Orthorhombic HfCr2N from first principles

This crystal was derived from HfTi2N (Cmmm; itself a constructed crystal) by replacing Ti by Cr, then rearranging the Cr and Hf atoms into a pattern of space group Immm.

Method
r2SCAN: meta-GGA DFT (VASP), gave the structure
PET-OMat-S: machine-learned potential, relaxed for itself

Computing times, on virtual CPUs of a shared Intel Xeon server
Method | k-points | One run
r2SCAN (VASP) | 9×9×9 | not given
r2SCAN (GPAW) | 9×9×9 | 36 min on 8 CPUs
PET-OMat-S | n/a | under 1 s on 1 CPU
PBEsol+DMFT (w2dynamics) | 10×10×10 | not given
One run is the wall time to compute the 8-atom cell from scratch, at fixed geometry with those k-points, plus any analysis of its bands, orbitals and charges, which differs between methods. DMFT's k-points and times are for primitive cells, which can have fewer atoms, and one run covers its bands and all the iterations of its loop.

The cell's proportions changed by 25% as it relaxed. r2SCAN tends to overstate a metal's moments. The density of states is a broadened average over interpolated bands, and can be 20% or more from the value at the Fermi level itself. The spins were started parallel, and another order may lie lower.

Properties
Formation energy (eV/atom): r2SCAN gives −0.361, PET-OMat-S gives −0.391
Spin moment per atom (μB): r2SCAN gives 0.75
Volume per atom (Å³): r2SCAN gives 13.49, PET-OMat-S gives 13.25
Bulk modulus (GPa): PET-OMat-S gives 140
Density of states within 0.4 eV of E_F (states/eV per atom): r2SCAN gives 0.79

It has no band gap in r2SCAN, and the states at the Fermi level are mainly Cr d. The hybrid HSE06 in the program VASP has no result, as it failed a test of convergence. Dynamical mean-field theory (PBEsol+DMFT in w2dynamics; U = 5.7 eV and J = 0.7 eV on Cr d; a static U of 6 eV on N p) describes the paramagnet at 600 K. Such results depend on U and J, and some true Mott insulators stay metals. The paramagnet is a bad metal, in which d electrons of Cr scatter too strongly to form quasiparticles, so it has no mass enhancement. It has unscreened d moments of up to 3.1 μB.

Stability
At 0 K, PET-OMat-S finds no imaginary vibration in a supercell of 64 atoms. In r2SCAN another ordering, of space group Cm, lies 91 meV/atom lower.

Structure
data_HfCr2N
_symmetry_space_group_name_H-M 'Immm'
_symmetry_Int_Tables_number 71
_cell_length_a 4.255
_cell_length_b 5.896
_cell_length_c 8.604
_cell_angle_alpha 90
_cell_angle_beta 90
_cell_angle_gamma 90
loop_
_atom_site_label
_atom_site_fract_x
_atom_site_fract_y
_atom_site_fract_z
N1 0.5 0.2479 0
Cr1 0 0 0.3633
Hf1 0.5 0 0.1808
Cr2 0 0.2666 0